Relaxed structures: Fm-3m SrSe(100) on F-43m YNiBi(110)

3 cells of SrSe(100) on 2 of YNiBi(110), with [011] along [1-10]; the film is strained by +2.8% and −3.1% in the plane and +0.3% along its normal. The learned potential PET-MAD placed the film on the substrate, for up to three pairs of terminations. DFT then relaxed up to 6 Å on each side of the interface, with the rest of the substrate held and the rest of the film rigid, and the same atoms of each slab alone.

The interface (20 Bi, 20 Ni, 18 Se, 18 Sr and 20 Y atoms), relaxed in r2SCAN+rVV10:
96
Lattice="4.5449 0 0 0 12.855 0 0 0 53.76" pbc="T T F"
Bi 2.272 0.04 7.186
Bi 2.272 6.468 7.186
Y 2.27 3.206 7.357
Y 2.27 9.633 7.357
Ni 4.541 1.529 7.511
Ni 4.541 7.956 7.511
Bi 4.542 3.231 9.594
Ni 2.272 4.821 9.563
Y 4.544 6.426 9.573
Bi 4.542 9.659 9.594
Ni 2.272 11.249 9.563
Y 4.544 12.854 9.573
Bi 2.272 0 11.871
Ni 0 1.607 11.871
Y 2.272 3.214 11.871
Bi 2.272 6.427 11.871
Ni 0 8.034 11.871
Y 2.272 9.641 11.871
Y 0 0 14.143
Bi 0 3.214 14.143
Ni 2.272 4.821 14.143
Y 0 6.427 14.143
Bi 0 9.641 14.143
Ni 2.272 11.248 14.143
Bi 2.272 0 16.416
Ni 0 1.607 16.416
Y 2.272 3.214 16.416
Bi 2.272 6.427 16.416
Ni 0 8.034 16.416
Y 2.272 9.641 16.416
Y 0 0 18.688
Bi 0 3.214 18.688
Ni 2.272 4.821 18.688
Y 0 6.427 18.688
Bi 0 9.641 18.688
Ni 2.272 11.248 18.688
Bi 2.272 0 20.961
Ni 0 1.607 20.961
Y 2.272 3.214 20.961
Bi 2.272 6.427 20.961
Ni 0 8.034 20.961
Y 2.272 9.641 20.961
Bi 0.001 3.207 23.209
Ni 2.273 4.838 23.204
Y 0.001 6.422 23.241
Bi 0 9.64 23.24
Ni 2.273 11.258 23.229
Y 0.001 12.841 23.254
Y 2.274 3.233 25.449
Ni 0.002 1.568 25.495
Bi 2.274 6.509 25.511
Ni 0.001 8.022 25.49
Y 2.273 9.682 25.532
Bi 2.274 0.05 25.558
Ni 2.274 4.807 27.516
Bi 0.002 3.264 27.687
Ni 2.276 11.27 27.676
Y 0.003 0.067 27.921
Y 0.002 6.376 27.851
Bi 0.001 9.645 27.867
Sr 2.281 3.369 30.563
Se 0.009 5.712 30.728
Se 0.009 1.055 30.77
Sr 2.282 7.865 31.001
Sr 2.282 11.809 31.048
Se 0.01 9.851 31.314
Se 2.282 3.411 33.853
Sr 0.01 1.265 33.993
Sr 0.01 5.549 33.982
Se 2.283 7.66 34.098
Se 2.283 12.015 34.133
Sr 0.01 9.839 34.213
Se 0.01 1.269 37.192
Sr 2.283 3.411 37.192
Se 0.01 5.554 37.192
Sr 2.283 7.696 37.192
Se 0.01 9.839 37.192
Sr 2.283 11.981 37.192
Sr 0.01 1.269 40.326
Se 2.283 3.411 40.326
Sr 0.01 5.554 40.326
Se 2.283 7.696 40.326
Sr 0.01 9.839 40.326
Se 2.283 11.981 40.326
Se 0.011 1.272 43.435
Se 0.011 5.557 43.435
Se 0.011 9.842 43.435
Sr 2.288 3.416 43.461
Sr 2.288 7.701 43.461
Sr 2.288 11.986 43.461
Sr 0.012 1.274 46.499
Sr 0.012 5.559 46.499
Sr 0.012 9.843 46.499
Se 2.283 3.416 46.581
Se 2.283 7.701 46.581
Se 2.283 11.986 46.581

The strained slab of Fm-3m SrSe(100) alone (18 Se and 18 Sr atoms), relaxed in r2SCAN+rVV10:
36
Lattice="4.5449 0 0 0 12.855 0 0 0 28.8" pbc="T T F"
Se 0.014 1.288 6.579
Se 0.014 5.573 6.579
Se 0.014 9.858 6.579
Sr 2.288 3.43 6.66
Sr 2.288 7.715 6.66
Sr 2.288 12 6.66
Sr 0.014 1.285 9.698
Se 2.285 3.428 9.724
Sr 0.014 5.57 9.698
Se 2.285 7.713 9.724
Sr 0.014 9.855 9.698
Se 2.285 11.998 9.724
Se 0.014 1.283 12.832
Sr 2.286 3.426 12.832
Se 0.014 5.568 12.832
Sr 2.286 7.711 12.832
Se 0.014 9.853 12.832
Sr 2.286 11.996 12.832
Sr 0.014 1.283 15.966
Se 2.286 3.426 15.966
Sr 0.014 5.568 15.966
Se 2.286 7.711 15.966
Sr 0.014 9.853 15.966
Se 2.286 11.996 15.966
Se 0.014 1.287 19.076
Sr 2.291 3.43 19.102
Se 0.014 5.572 19.076
Sr 2.291 7.715 19.102
Se 0.014 9.857 19.076
Sr 2.291 12 19.102
Sr 0.015 1.288 22.139
Sr 0.015 5.573 22.139
Sr 0.015 9.858 22.139
Se 2.287 3.431 22.221
Se 2.287 7.716 22.221
Se 2.287 12.001 22.221
